Relaxed point defects in TiMnFe4 (F-43m)

Each is one defect in a periodic cell, named by the atoms that it adds and removes. Nearby atoms may have rearranged, and its site needn't be the most stable one. Unless it was free, the lattice is the bulk crystal's, which may come from another functional.

One Fe vacancy (Fe31Mn8Ti8, net moment 91.2 μB), relaxed in r2SCAN:
47
Lattice="6.7611 0 -6.7611 -6.7611 -6.7611 0 0 6.7611 -6.7611" pbc="T T T"
Ti 0.01 0.01 -13.512
Ti 3.394 3.394 -13.508
Mn 5.107 5.107 -11.898
Mn 1.73 1.73 -11.793
Fe 0.845 -0.839 -10.981
Fe -0.839 0.845 -10.981
Fe 4.315 2.629 -10.893
Fe 2.629 4.315 -10.893
Ti 3.394 0.015 -10.128
Ti 0.015 3.394 -10.128
Fe -0.918 -0.918 -9.384
Fe 0.842 0.842 -9.302
Fe 2.629 2.629 -9.207
Mn 1.673 -1.698 -8.459
Mn -1.698 1.673 -8.459
Mn 5.107 1.624 -8.415
Mn 1.624 5.107 -8.415
Fe -0.918 -2.623 -7.679
Fe -2.623 -0.918 -7.679
Fe 0.845 -4.22 -7.6
Fe 4.22 -0.845 -7.606
Fe -4.22 0.845 -7.6
Fe 2.539 0.835 -7.612
Fe 0.835 2.539 -7.612
Fe -0.845 4.22 -7.606
Ti -0.035 -0.035 -6.796
Ti 3.353 3.353 -6.706
Fe -0.839 -4.22 -5.916
Fe 0.842 -2.541 -5.919
Fe 2.539 -0.85 -5.926
Fe -4.22 -0.839 -5.916
Fe -2.541 0.842 -5.919
Fe 4.219 0.842 -5.919
Fe -0.85 2.539 -5.926
Fe 0.842 4.219 -5.919
Mn -1.698 -1.698 -5.088
Mn 1.677 1.677 -5.084
Fe -2.537 -4.221 -4.221
Fe -4.221 -2.537 -4.221
Fe 0.835 -0.85 -4.222
Fe -0.85 0.835 -4.222
Ti 3.353 0.055 -3.408
Ti 0.055 3.353 -3.408
Fe -4.221 -4.221 -2.537
Fe -2.54 -2.54 -2.54
Fe -0.845 -0.845 -2.541
Fe 0.842 0.842 -2.542
